Relaxed structures from a DFT study of these cases:
- a Si dangling bond (backed by two Ge and one O) with Sb in place of the Si near the interface of HfO2/SiO2 on Si0.75Ge0.25(001) strained to Si
- a Si dangling bond (backed by two Ge and one O) near the interface of HfO2/SiO2 on Si0.75Ge0.25(001) strained to Si

They can include metastable forms and reference structures, such as a clean host or a free molecule. Learned potentials proposed many of the starting structures, and made any amorphous part.

A periodic cell (Ge22H3Hf33O130SbSi99, charge -2), relaxed in r2SCAN:
288
Lattice="10.8885 0 0 0 10.8885 0 1.0626 -0.3853 38.1647" pbc="T T T"
O 2.843 2.784 0.07
O 8.299 8.143 0.118
Si 4.047 3.883 0.235
Si 9.474 9.27 0.22
Si 1.977 7.082 0.285
Si 1.599 1.766 0.352
Si 7.213 6.975 0.428
Si 7.5 1.813 0.51
Si 9.141 3.571 0.508
Si 0.226 8.121 1.515
Ge 2.83 0.083 1.566
Si 8.515 0.061 1.645
Si 5.673 2.792 1.618
Si 3.065 5.54 1.629
Ge 5.59 8.168 1.641
Ge 0.068 2.768 1.782
Ge 8.309 5.39 1.755
Si 4.295 1.401 2.959
Ge 1.56 4.239 3.003
Si 9.799 6.798 2.989
Si 1.525 9.509 2.962
Ge 7.016 9.624 2.981
Si 4.315 6.816 3.125
Si 9.771 1.297 3.187
Si 6.91 4.101 3.151
Si 5.609 0.058 4.377
Si 8.345 2.717 4.428
Ge 2.927 2.755 4.369
Si 0.197 5.52 4.446
Si 2.906 8.209 4.381
Ge 8.393 8.163 4.365
Si 0.276 -0.045 4.456
Si 5.644 5.496 4.514
Si 1.586 1.371 5.808
Si 6.974 1.376 5.761
Si 4.261 4.124 5.792
Si 9.731 4.103 5.787
Si 7.032 6.836 5.84
Si 1.562 6.863 5.767
Si 9.753 9.529 5.773
Si 4.283 9.564 5.775
Ge 8.36 0.01 7.128
Ge 5.609 2.725 7.142
Si 2.963 0.057 7.165
Si 0.206 2.735 7.153
Ge 2.905 5.493 7.162
Si 8.407 5.483 7.168
Si 5.65 8.2 7.163
Ge 11.066 8.157 7.174
Si 9.738 1.372 8.521
Si 1.539 4.111 8.543
Ge 6.997 4.13 8.54
Si 4.318 6.824 8.546
Ge 1.57 9.578 8.546
Si 4.294 1.376 8.587
Si 9.723 6.802 8.599
Si 7.007 9.542 8.555
Si 5.691 0.032 9.921
Si 11.032 0.011 9.901
Ge 8.358 2.697 9.938
Si 2.948 2.8 9.89
Si 5.628 5.478 9.935
Si 11.093 5.45 9.937
Si 8.361 8.189 9.931
Ge 2.965 8.174 9.951
Si 1.551 1.401 11.123
Si 9.702 4.115 11.275
Si 1.558 6.803 11.322
Si 6.984 6.834 11.279
Si 4.379 9.562 11.281
Si 9.694 9.552 11.344
Si 7.001 1.338 11.39
Si 4.31 4.12 11.35
Ge 2.957 0.108 12.488
Ge 11.053 2.659 12.532
Si 5.658 2.729 12.743
Si 2.977 5.535 12.692
Ge 8.334 5.475 12.673
Ge 5.68 8.188 12.738
Si 11.092 8.182 12.664
Si 8.337 -0.023 12.785
Ge 1.564 4.069 13.875
Si 1.644 9.596 13.861
Si 4.286 1.329 14.059
Si 9.77 1.315 14.056
Si 6.984 4.101 14.142
Si 9.743 6.844 14.063
Si 4.236 6.908 14.18
Ge 7.038 9.52 14.34
Si 2.641 2.496 15.215
Si 10.914 5.206 15.214
Si 0.547 0.174 15.286
Si 8.71 2.969 15.302
Si 3.258 8.771 15.335
Si 5.843 5.751 15.432
Si 5.051 10.415 15.378
Si 8.255 7.824 15.611
O 1.568 1.373 15.742
O 9.814 4.098 15.801
O 7.062 6.744 15.889
H 0.788 5.817 16.326
O 8.165 2.199 16.646
O 3.07 3.287 16.574
O 11.188 10.247 16.703
H 5.29 -0.042 16.788
O 2.476 8.649 16.816
O 5.132 5.385 16.862
O 8.902 8.057 17.117
Si 1.277 9.361 17.668
Si 2.597 3.363 18.114
O 6.47 3.524 18.08
Si 7.862 2.698 18.151
O 1.071 3.956 18.236
O 10.042 5.896 18.169
Si 5.316 4.638 18.271
Si 9.792 7.487 18.352
O 11.222 8.245 18.374
O 9.228 3.45 18.651
O 2.69 1.89 18.752
O 3.825 4.211 18.788
Si 10.505 4.47 18.805
O 1.96 10.254 18.839
O 7.473 1.466 19.102
O 5.943 5.566 19.448
Si 2.074 0.743 19.69
O 9.011 7.724 19.788
O 0.572 1.263 20.057
O 6.673 10.046 20.128
Si 7.542 0.52 20.397
O 10.726 4.707 20.382
O 9.138 0.227 20.588
O 2.932 0.558 21.042
Si 6.385 5.168 20.959
Si 10.39 1.011 21.215
O 7.828 4.508 21.23
Si 9.198 7.968 21.383
Hf 5.998 8.777 21.461
O 5.282 4.137 21.592
O 6.384 6.636 21.671
O 10.37 8.927 21.749
O 7.09 1.188 21.788
O 3.25 5.732 21.836
Hf 9.714 4.441 21.989
O 4.143 8.205 22.016
O 10.025 2.395 22.056
O 9.32 6.556 22.235
O 7.858 8.547 22.207
O 2.85 3.122 22.329
O 1.548 7.671 22.314
Si 3.891 4.34 22.36
O 11.031 0.256 22.5
Si 3.015 7.166 22.529
O 5.418 10.239 22.724
Hf 3.155 1.02 22.964
O 11.285 4.789 23.306
Hf 0.694 9.214 23.286
O 2.584 9.932 23.438
Hf 7.577 6.619 23.492
Hf 6.601 0.825 23.685
O 4.936 1.941 23.711
O 1.575 1.793 23.893
O 3.846 4.568 24.021
O 6.461 4.992 23.982
Hf 10.429 1.519 24.121
O 8.851 4.849 24.11
O 8.408 1.971 24.158
O 3.348 7.19 24.202
O 5.878 7.599 24.194
Hf 1.844 3.8 24.338
Hf 4.436 9.188 24.289
O 11.456 7.812 24.82
Hf 10.425 6.013 24.891
O 8.726 7.44 24.942
O 10.637 10.582 24.899
Hf 5.034 5.914 25.148
O 6.206 10.13 25.055
O 3.709 0.324 25.193
Hf 7.486 3.586 25.171
O 10.987 3.057 25.42
O 1.375 5.467 25.621
O 6.575 1.661 25.696
Hf 4.516 2.189 25.834
O 2.69 3.006 26.081
O 5.579 4.008 26.109
Hf 2.146 7.305 26.176
O 3.709 8.751 26.189
O 6.692 6.27 26.48
O 3.75 6.013 26.671
O 8.586 9.767 26.681
O 9.79 5.988 26.767
Hf 6.771 -0.252 26.921
Hf 8.289 7.591 26.938
O 1.447 0.763 27.02
O 1.271 9.108 27.029
Hf 10.505 10.402 26.953
O 7.991 3.749 27.06
Hf 3.025 10.468 27.053
O 9.918 1.44 27.195
Hf 0.931 2.701 27.318
O 4.713 0.885 27.5
O 6.509 8.788 27.724
Hf 6.501 4.909 28.046
O 1.93 6.889 28.232
O 9.968 7.946 28.172
O 7.267 1.124 28.351
O 10.379 3.905 28.363
Hf 8.865 2.485 28.53
O 2.222 3.787 28.488
O 4.88 3.707 28.655
Hf 3.381 5.458 28.658
O 8.019 6.164 28.704
Hf 9.95 5.848 28.9
O 5.219 6.393 29.007
O 2.757 9.71 29.027
O 10.611 10.325 29.041
Hf 0.829 8.503 29.136
Hf 5.582 1.878 29.329
O 0.915 1.859 29.517
Hf 5.764 8.321 29.547
O 7.288 3.463 29.553
O 5.403 10.473 29.808
O 3.718 1.496 30.039
O 11.052 6.932 30.273
O 9.266 1.87 30.43
Hf 2.352 2.962 30.358
O 2.887 5.114 30.544
O 7.377 8.194 30.536
Hf 10.892 0.481 30.745
Hf 3.601 10.352 30.673
O 9.529 4.65 30.9
O 4.399 8.463 31.052
O 0.91 9.351 31.051
O 5.843 2.496 31.387
Hf 7.915 3.23 31.544
O 1.945 0.842 31.76
O 1.047 3.672 31.815
Si 10.567 4.486 32.118
Si 7.704 8.395 32.103
O 3.498 3.372 32.222
O 7.071 4.92 32.231
Hf 11.158 7.858 32.305
O 9.873 0.09 32.44
O 2.383 7.203 32.422
O 9.165 7.834 32.368
O 7.456 9.943 32.476
Hf 2.503 5.172 32.618
Si 4.83 2.592 32.666
O 7.795 1.698 32.785
O 11.225 5.8 32.777
O 6.495 7.581 32.922
O 3.208 9.826 32.865
O 4.259 1.107 33.035
Si 8.399 0.24 33.085
Si 2.746 0.465 33.15
O 4.721 5.931 33.092
Hf 4.046 7.938 33.124
O 9.752 3.571 33.221
Si 6.37 5.925 33.25
O 5.434 3.312 34
O 11.186 8.711 34.095
O 1.923 0.773 34.467
O 2.432 5.171 34.576
O 8.254 0.057 34.708
O 7.179 5.824 34.663
Si 9.973 3.421 34.886
O 3.414 7.571 34.974
O 11.501 2.871 35.215
O 8.781 2.491 35.419
O 9.63 4.901 35.42
O 9.252 7.454 35.396
O 3.482 2.535 35.473
Si 5.107 2.795 35.534
Si 10.752 8.124 35.531
Si 1.953 1.951 35.597
Si 8.481 6.047 35.629
Si 2.433 6.413 35.615
Si 7.795 1.228 35.725
O 6.184 1.558 35.658
O 11.814 6.953 35.869
O 5.444 3.789 36.78
O 10.815 9.193 36.778
O 1.864 1.262 37.055
O 2.821 5.817 37.076
O 7.869 5.97 37.127
O 8.105 0.763 37.228
H 10.692 3.624 37.35
O 3.83 7.997 37.909
Sb 5.373 9.237 38.017

A periodic cell (Ge22H3Hf33O130SbSi99, charge -1, net moment 1 μB), relaxed in r2SCAN:
288
Lattice="10.8885 0 0 0 10.8885 0 1.0626 -0.3853 38.1647" pbc="T T T"
O 2.845 2.779 0.066
O 8.299 8.144 0.114
Si 4.048 3.879 0.23
Si 9.475 9.269 0.215
Si 1.598 1.765 0.347
Si 1.975 7.075 0.282
Si 7.213 6.975 0.421
Si 7.502 1.812 0.504
Si 9.143 3.573 0.498
Si 0.227 8.12 1.511
Ge 2.829 0.081 1.561
Si 8.517 0.059 1.641
Si 5.674 2.789 1.615
Si 3.066 5.535 1.627
Ge 5.59 8.169 1.636
Ge 8.311 5.39 1.748
Ge 0.068 2.769 1.776
Si 4.293 1.4 2.954
Ge 1.558 4.237 2.999
Si 9.798 6.798 2.985
Si 1.524 9.509 2.957
Ge 7.016 9.624 2.974
Si 6.912 4.101 3.144
Si 4.316 6.817 3.118
Si 9.77 1.3 3.182
Si 5.609 0.056 4.374
Si 8.345 2.719 4.428
Ge 2.926 2.756 4.365
Si 0.198 5.519 4.444
Si 2.906 8.21 4.377
Ge 8.393 8.166 4.361
Si 0.273 -0.043 4.455
Si 5.646 5.494 4.51
Si 1.585 1.373 5.804
Si 6.974 1.376 5.757
Si 4.26 4.124 5.788
Si 9.732 4.104 5.784
Si 7.032 6.838 5.835
Si 1.562 6.864 5.764
Si 9.75 9.53 5.77
Si 4.283 9.562 5.771
Ge 8.359 0.011 7.129
Ge 5.609 2.727 7.14
Si 2.963 0.056 7.162
Si 0.206 2.736 7.153
Ge 2.905 5.494 7.161
Si 8.407 5.484 7.167
Si 5.65 8.203 7.163
Ge 11.066 8.159 7.171
Si 9.737 1.375 8.522
Si 1.54 4.112 8.542
Ge 6.997 4.13 8.539
Si 4.317 6.827 8.545
Ge 1.569 9.579 8.543
Si 4.293 1.378 8.585
Si 9.723 6.805 8.597
Si 7.007 9.544 8.555
Si 5.69 0.035 9.922
Si 11.033 0.012 9.903
Ge 8.357 2.702 9.941
Si 2.947 2.801 9.892
Si 5.629 5.479 9.937
Si 11.093 5.453 9.938
Si 8.36 8.191 9.934
Ge 2.962 8.178 9.951
Si 1.551 1.403 11.125
Si 9.701 4.119 11.277
Si 1.558 6.808 11.322
Si 6.984 6.836 11.28
Si 4.376 9.566 11.281
Si 9.693 9.552 11.345
Si 7 1.344 11.391
Si 4.309 4.121 11.351
Ge 2.957 0.111 12.494
Ge 11.054 2.663 12.536
Si 5.658 2.733 12.748
Si 2.975 5.537 12.694
Ge 8.333 5.479 12.679
Ge 5.679 8.192 12.74
Si 11.091 8.184 12.669
Si 8.335 -0.02 12.789
Ge 1.562 4.073 13.88
Si 1.643 9.599 13.864
Si 4.285 1.332 14.065
Si 9.768 1.321 14.059
Si 6.984 4.104 14.147
Si 9.742 6.849 14.069
Si 4.235 6.911 14.18
Ge 7.034 9.525 14.343
Si 2.639 2.499 15.221
Si 10.914 5.211 15.222
Si 0.544 0.178 15.288
Si 8.709 2.972 15.309
Si 3.256 8.771 15.339
Si 5.841 5.756 15.435
Si 5.05 10.418 15.387
Si 8.251 7.831 15.616
O 1.567 1.375 15.746
O 9.814 4.102 15.806
O 7.061 6.748 15.892
H 0.789 5.822 16.333
O 3.07 3.291 16.578
O 8.167 2.201 16.654
O 11.182 10.247 16.701
H 5.287 -0.04 16.797
O 2.47 8.646 16.817
O 5.126 5.393 16.863
O 8.895 8.067 17.123
Si 1.271 9.361 17.666
Si 2.596 3.373 18.116
O 6.471 3.535 18.079
Si 7.861 2.708 18.155
O 1.07 3.966 18.235
O 10.036 5.904 18.171
Si 5.314 4.647 18.271
Si 9.786 7.495 18.355
O 11.216 8.252 18.38
O 9.227 3.458 18.657
O 2.686 1.902 18.759
O 3.825 4.219 18.792
Si 10.504 4.479 18.804
O 1.958 10.261 18.83
O 7.471 1.481 19.113
O 5.942 5.576 19.448
Si 2.062 0.747 19.68
O 9.007 7.733 19.794
O 0.559 1.264 20.05
O 6.664 10.062 20.141
Si 7.532 0.538 20.408
O 10.728 4.717 20.381
O 9.123 0.238 20.617
O 2.919 0.557 21.035
Si 6.383 5.177 20.957
Si 10.389 1.019 21.218
O 7.827 4.521 21.235
Si 9.195 7.978 21.387
Hf 5.997 8.785 21.464
O 5.281 4.145 21.591
O 6.379 6.645 21.672
O 7.066 1.208 21.796
O 3.247 5.743 21.826
O 10.361 8.94 21.761
Hf 9.715 4.45 21.983
O 4.146 8.216 22.043
O 10.029 2.403 22.064
O 9.32 6.566 22.24
O 7.852 8.556 22.214
O 2.848 3.127 22.324
Si 3.887 4.35 22.349
O 1.547 7.682 22.314
O 11.048 0.268 22.499
Si 3.011 7.171 22.532
O 5.399 10.257 22.732
Hf 3.143 1.019 22.944
O 11.288 4.798 23.306
Hf 0.692 9.221 23.289
O 2.585 9.94 23.449
Hf 7.577 6.619 23.491
Hf 6.58 0.836 23.686
O 4.903 1.94 23.735
O 1.588 1.8 23.896
O 3.839 4.582 24.009
O 6.465 4.991 23.98
Hf 10.433 1.525 24.119
O 8.855 4.849 24.112
O 8.407 1.966 24.163
O 3.344 7.191 24.207
O 5.877 7.598 24.203
Hf 1.844 3.813 24.333
Hf 4.438 9.181 24.286
O 11.458 7.814 24.823
Hf 10.425 6.017 24.892
O 8.725 7.437 24.946
O 10.635 10.588 24.896
O 6.216 10.133 25.05
Hf 5.036 5.907 25.145
O 3.713 0.32 25.217
Hf 7.497 3.59 25.172
O 10.995 3.058 25.419
O 1.376 5.466 25.625
O 6.576 1.658 25.7
Hf 4.534 2.18 25.869
O 2.71 2.998 26.062
O 5.583 3.996 26.094
Hf 2.152 7.302 26.172
O 3.713 8.755 26.19
O 6.696 6.258 26.483
O 3.755 6.007 26.667
O 8.598 9.756 26.681
O 9.787 5.981 26.767
Hf 6.808 -0.259 26.915
Hf 8.294 7.573 26.942
O 1.453 0.759 27.012
O 1.278 9.104 27.03
Hf 10.517 10.403 26.952
O 7.993 3.742 27.063
Hf 3.02 10.458 27.065
O 9.922 1.436 27.194
Hf 0.936 2.698 27.317
O 4.696 0.875 27.51
O 6.494 8.8 27.718
Hf 6.507 4.9 28.051
O 1.941 6.888 28.23
O 9.97 7.932 28.177
O 7.264 1.119 28.348
O 10.386 3.898 28.359
Hf 8.873 2.479 28.537
O 2.236 3.775 28.478
O 4.898 3.665 28.624
Hf 3.379 5.454 28.654
O 8.02 6.158 28.707
Hf 9.952 5.839 28.91
O 5.222 6.377 29.006
O 2.767 9.706 29.03
O 10.616 10.319 29.035
Hf 0.83 8.496 29.14
Hf 5.593 1.866 29.358
O 0.919 1.851 29.508
O 7.296 3.455 29.56
Hf 5.761 8.315 29.55
O 5.408 10.472 29.82
O 3.723 1.492 30.048
O 11.064 6.92 30.27
O 9.274 1.864 30.43
Hf 2.353 2.955 30.359
O 2.897 5.098 30.537
O 7.377 8.189 30.529
Hf 10.896 0.473 30.747
Hf 3.605 10.347 30.683
O 9.534 4.649 30.893
O 4.399 8.456 31.048
O 0.911 9.344 31.048
O 5.846 2.491 31.393
Hf 7.924 3.228 31.555
O 1.944 0.837 31.76
O 1.049 3.669 31.81
Si 10.57 4.485 32.115
Si 7.706 8.387 32.099
O 3.497 3.363 32.224
O 7.071 4.914 32.228
Hf 11.16 7.853 32.31
O 9.876 0.081 32.437
O 2.387 7.196 32.419
O 9.167 7.824 32.358
O 7.46 9.935 32.47
Hf 2.507 5.167 32.62
Si 4.828 2.585 32.671
O 7.798 1.687 32.782
O 11.228 5.796 32.777
O 6.495 7.574 32.913
O 3.206 9.819 32.862
O 4.258 1.098 33.031
Si 8.402 0.23 33.084
O 4.72 5.925 33.089
Hf 4.047 7.931 33.129
Si 2.744 0.459 33.152
O 9.746 3.569 33.211
Si 6.369 5.92 33.248
O 5.435 3.307 34
O 11.187 8.709 34.093
O 1.92 0.768 34.467
O 2.431 5.164 34.575
O 8.253 0.049 34.706
O 7.177 5.822 34.661
Si 9.97 3.417 34.879
O 3.413 7.562 34.973
O 11.499 2.868 35.205
O 8.778 2.487 35.41
O 9.628 4.898 35.411
O 9.252 7.452 35.391
O 3.481 2.531 35.468
Si 5.107 2.789 35.535
Si 10.751 8.121 35.529
Si 1.95 1.95 35.593
Si 8.48 6.045 35.624
Si 2.43 6.406 35.615
Si 7.794 1.223 35.72
O 6.183 1.552 35.657
O 11.811 6.949 35.865
O 5.445 3.786 36.777
O 10.816 9.192 36.774
O 1.859 1.265 37.053
O 2.815 5.808 37.076
O 7.87 5.968 37.123
O 8.107 0.761 37.224
H 10.694 3.624 37.34
O 3.832 7.985 37.898
Sb 5.366 9.231 38.01

A periodic cell (Ge22H3Hf33O130SbSi99, charge +1, net moment 1 μB), relaxed in r2SCAN:
288
Lattice="10.8885 0 0 0 10.8885 0 1.0626 -0.3853 38.1647" pbc="T T T"
O 2.841 2.79 0.101
O 8.296 8.157 0.143
Si 4.048 3.888 0.206
Si 9.476 9.277 0.187
Si 1.59 1.775 0.326
Si 1.966 7.072 0.256
Si 7.212 6.981 0.395
Si 7.501 1.818 0.471
Si 9.146 3.588 0.468
Ge 2.835 0.089 1.548
Si 0.224 8.128 1.499
Si 8.518 0.07 1.627
Si 5.678 2.799 1.603
Si 3.064 5.539 1.617
Ge 5.586 8.186 1.618
Ge 8.312 5.394 1.738
Ge 0.059 2.78 1.769
Si 4.292 1.412 2.933
Si 1.523 9.519 2.937
Ge 7.014 9.635 2.948
Ge 1.554 4.243 2.977
Si 9.794 6.808 2.963
Si 6.912 4.11 3.131
Si 4.312 6.832 3.095
Si 9.761 1.313 3.17
Si 0.268 -0.031 4.448
Si 5.608 0.063 4.37
Si 8.34 2.732 4.43
Ge 2.925 2.769 4.361
Si 0.192 5.524 4.439
Si 2.902 8.222 4.369
Ge 8.389 8.181 4.354
Si 5.644 5.503 4.501
Si 6.971 1.384 5.749
Si 1.56 6.871 5.749
Si 1.582 1.387 5.792
Si 4.256 4.135 5.778
Si 9.727 4.112 5.779
Si 7.03 6.851 5.82
Si 9.743 9.542 5.759
Si 4.279 9.57 5.76
Ge 8.353 0.019 7.138
Ge 5.606 2.739 7.146
Si 2.96 0.063 7.164
Si 0.204 2.748 7.16
Ge 2.899 5.502 7.169
Si 8.4 5.492 7.172
Si 5.648 8.216 7.167
Ge 11.062 8.168 7.173
Si 9.73 1.388 8.523
Si 1.536 4.12 8.547
Ge 6.993 4.139 8.539
Si 4.31 6.841 8.544
Ge 1.564 9.587 8.538
Si 4.285 1.39 8.583
Si 9.715 6.818 8.596
Si 7.003 9.552 8.559
Si 5.684 0.046 9.936
Si 11.028 0.018 9.918
Si 2.94 2.81 9.906
Si 8.352 8.199 9.948
Ge 8.35 2.715 9.96
Si 5.624 5.486 9.954
Si 11.087 5.464 9.951
Ge 2.953 8.194 9.965
Si 1.546 1.41 11.134
Si 9.696 4.13 11.287
Si 1.552 6.821 11.328
Si 6.979 6.844 11.293
Si 4.369 9.576 11.289
Si 6.992 1.357 11.401
Si 4.3 4.127 11.362
Si 9.686 9.557 11.356
Ge 2.948 0.119 12.522
Ge 11.049 2.671 12.561
Si 2.966 5.547 12.711
Ge 8.324 5.485 12.711
Si 11.085 8.191 12.689
Si 8.325 -0.013 12.807
Si 5.652 2.745 12.772
Ge 5.676 8.204 12.764
Ge 1.553 4.088 13.894
Si 1.635 9.603 13.879
Si 4.278 1.342 14.085
Si 9.759 1.326 14.071
Si 9.736 6.859 14.087
Si 6.974 4.11 14.172
Si 4.225 6.922 14.192
Ge 7.026 9.535 14.362
Si 2.628 2.514 15.248
Si 0.533 0.179 15.314
Si 8.701 2.971 15.34
Si 10.911 5.222 15.253
Si 3.244 8.778 15.367
Si 5.045 10.431 15.416
Si 5.825 5.764 15.467
Si 8.246 7.84 15.646
O 1.554 1.383 15.739
O 9.808 4.107 15.798
O 7.052 6.758 15.882
H 0.794 5.832 16.354
O 3.055 3.313 16.586
O 8.166 2.189 16.666
O 11.176 10.241 16.708
H 5.289 -0.025 16.821
O 2.456 8.646 16.825
O 5.1 5.418 16.879
O 8.892 8.075 17.133
Si 1.261 9.361 17.694
O 6.463 3.551 18.027
Si 2.582 3.381 18.138
Si 7.845 2.714 18.171
O 1.056 3.974 18.231
O 10.023 5.903 18.155
Si 5.306 4.652 18.286
Si 9.776 7.49 18.378
O 11.208 8.245 18.384
O 9.216 3.465 18.647
O 2.675 1.897 18.742
O 3.818 4.22 18.799
Si 10.492 4.486 18.819
O 1.955 10.267 18.833
O 7.428 1.5 19.123
O 5.95 5.572 19.449
Si 2.06 0.755 19.693
O 8.99 7.729 19.797
O 11.445 1.272 20.048
O 6.657 10.064 20.137
Si 7.52 0.539 20.413
O 10.719 4.733 20.384
O 9.119 0.256 20.583
O 2.925 0.561 21.034
Si 6.386 5.183 20.967
Si 10.378 1.026 21.214
O 7.829 4.52 21.226
Si 9.188 7.985 21.395
Hf 5.992 8.796 21.476
O 5.28 4.149 21.587
O 6.385 6.656 21.668
O 10.366 8.944 21.734
O 7.069 1.203 21.805
O 3.246 5.745 21.817
Hf 9.708 4.455 21.998
O 4.142 8.217 22.033
O 10.021 2.41 22.055
O 9.313 6.573 22.241
O 7.852 8.571 22.22
O 2.85 3.127 22.319
Si 3.884 4.353 22.347
O 1.543 7.685 22.305
O 11.028 0.269 22.493
Si 3.007 7.172 22.525
O 5.379 10.272 22.735
Hf 3.146 1.021 22.949
O 11.288 4.805 23.302
Hf 0.687 9.221 23.28
O 2.577 9.943 23.444
Hf 7.575 6.631 23.498
Hf 6.573 0.839 23.696
O 4.898 1.949 23.744
O 1.583 1.801 23.886
O 3.835 4.588 24.004
O 6.465 4.998 23.974
Hf 10.428 1.526 24.117
O 8.855 4.852 24.105
O 8.402 1.97 24.162
O 3.34 7.195 24.2
O 5.872 7.606 24.197
Hf 1.841 3.816 24.328
Hf 4.429 9.183 24.285
O 11.457 7.814 24.815
Hf 10.425 6.019 24.892
O 8.727 7.441 24.948
O 10.631 10.588 24.89
O 6.214 10.134 25.048
Hf 5.032 5.91 25.139
O 3.709 0.324 25.212
Hf 7.496 3.594 25.169
O 10.993 3.062 25.412
O 1.374 5.466 25.623
O 6.575 1.658 25.704
Hf 4.536 2.187 25.879
O 2.71 2.997 26.053
O 5.581 3.999 26.085
Hf 2.149 7.303 26.164
O 3.709 8.758 26.186
O 6.695 6.255 26.477
O 3.753 6.01 26.663
O 8.597 9.753 26.679
O 9.783 5.977 26.766
Hf 6.813 -0.263 26.913
Hf 8.291 7.571 26.942
Hf 10.515 10.405 26.944
O 1.449 0.761 27.007
O 1.273 9.104 27.024
O 7.989 3.739 27.062
Hf 3.013 10.46 27.059
O 9.917 1.438 27.185
Hf 0.93 2.7 27.307
O 4.683 0.874 27.509
O 6.49 8.796 27.713
Hf 6.502 4.899 28.045
O 1.933 6.884 28.225
O 9.966 7.926 28.178
O 7.259 1.113 28.347
O 10.382 3.894 28.359
Hf 8.869 2.477 28.53
O 2.234 3.77 28.473
O 4.897 3.647 28.606
Hf 3.37 5.454 28.643
O 8.015 6.153 28.705
Hf 9.948 5.837 28.903
O 5.215 6.369 29.003
O 2.763 9.7 29.02
O 10.612 10.316 29.03
Hf 0.826 8.494 29.13
Hf 5.589 1.86 29.353
O 0.915 1.847 29.509
Hf 5.76 8.308 29.542
O 7.289 3.45 29.558
O 5.398 10.459 29.812
O 3.722 1.485 30.056
O 11.058 6.921 30.273
O 9.265 1.859 30.43
Hf 2.35 2.948 30.351
O 2.895 5.096 30.533
O 7.376 8.188 30.523
Hf 10.89 0.471 30.738
Hf 3.596 10.339 30.671
O 9.527 4.643 30.894
O 4.395 8.447 31.046
O 0.916 9.344 31.041
O 5.847 2.48 31.393
Hf 7.92 3.221 31.543
O 1.941 0.835 31.763
O 1.048 3.669 31.807
Si 10.569 4.484 32.108
Si 7.702 8.39 32.092
O 3.495 3.362 32.222
O 7.072 4.908 32.23
Hf 11.154 7.848 32.285
O 9.874 0.075 32.437
O 2.383 7.194 32.417
O 9.162 7.831 32.368
O 7.45 9.938 32.467
Hf 2.503 5.165 32.601
Si 4.825 2.582 32.662
O 7.801 1.693 32.799
O 11.223 5.794 32.777
O 6.491 7.574 32.909
O 3.212 9.819 32.864
Si 8.4 0.229 33.074
Si 2.744 0.456 33.146
O 4.255 1.105 33.056
O 4.717 5.921 33.088
Hf 4.048 7.93 33.105
O 9.751 3.566 33.214
Si 6.366 5.92 33.235
O 5.433 3.309 33.995
O 11.202 8.699 34.086
O 1.922 0.764 34.47
O 2.424 5.16 34.569
O 8.253 0.043 34.703
O 7.175 5.826 34.656
Si 9.97 3.416 34.867
O 3.424 7.567 34.977
O 11.496 2.87 35.219
O 8.787 2.486 35.431
O 9.627 4.892 35.422
O 9.26 7.45 35.406
O 3.48 2.533 35.495
Si 5.105 2.79 35.516
Si 10.763 8.115 35.51
Si 1.948 1.953 35.577
Si 8.483 6.043 35.602
Si 2.437 6.409 35.589
Si 7.793 1.224 35.699
O 6.182 1.557 35.669
O 11.825 6.958 35.896
O 5.442 3.788 36.771
O 10.813 9.197 36.763
O 1.851 1.272 37.052
O 2.835 5.808 37.062
O 7.869 5.973 37.113
O 8.095 0.754 37.217
H 10.724 3.662 37.332
O 3.815 8.005 37.931
Sb 5.351 9.233 37.97
